Relaxed crystal structures

Cs2PdAs2 (Cmcm), relaxed in r2SCAN+rVV10:
{"group": "Cmcm", "cell": {"a": 6.211, "b": 18.29, "c": 5.957}, "sites": [["Cs", "4c", 0, 0.7145, 0.25], ["Cs", "4c", 0, 0.4338, 0.25], ["Pd", "4c", 0, 0.9919, 0.25], ["As", "8f", 0, 0.1128, 0.042]]}

CsAg2As (P4/nmm), relaxed in r2SCAN+rVV10:
{"group": "P4/nmm", "origin": 1, "cell": {"a": 6.014, "c": 6.774}, "sites": [["Cs", "2b", 0, 0, 0.5], ["Ag", "4d", 0.25, 0.25, 0], ["As", "2c", 0, 0.5, 0.2059]]}

Cs2AgInAs2 (Pmma), relaxed in r2SCAN+rVV10:
{"group": "Pmma", "cell": {"a": 11.547, "b": 4.521, "c": 7.798}, "sites": [["Cs", "2a", 0, 0, 0], ["Cs", "2d", 0, 0.5, 0.5], ["In", "2f", 0.25, 0.5, 0.156], ["Ag", "2e", 0.25, 0, 0.6756], ["As", "2e", 0.25, 0, 0.34], ["As", "2f", 0.25, 0.5, 0.8281]]}
